Relaxed surfaces of SrMgS2 (R-3m)

Miller indices refer to the conventional cell with roughly a = 4.0 Å, c = 19.4 Å. A slab's termination, or an adsorbate's site, needn't be the most stable one. Unless it was free, the lattice is the bulk crystal's, which may come from another functional.

A (10-14) slab (6 Mg, 12 S and 6 Sr atoms), relaxed in r2SCAN+rVV10:
24
Lattice="3.9631 0 0 0 7.9382 0 0 0 29.6742" pbc="T T F"
Sr 1.982 1.974 7.717
S 0 4.201 7.684
S 0 7.753 7.89
Mg 1.982 5.993 8.065
Mg 0 0.023 10.563
Sr 0 3.949 10.609
S 1.982 6.137 10.571
S 1.982 1.801 10.672
S 0 0.193 13.289
Mg 1.982 1.984 13.426
Sr 1.982 5.952 13.457
S 0 3.786 13.551
S 1.982 2.174 16.123
Sr 0 0.008 16.217
Mg 0 3.975 16.248
S 1.982 5.766 16.386
S 0 4.159 19.002
Sr 1.982 2.01 19.065
Mg 1.982 5.936 19.111
S 0 7.761 19.103
Mg 0 7.905 21.609
S 1.982 6.145 21.784
S 1.982 1.758 21.99
Sr 0 3.985 21.957
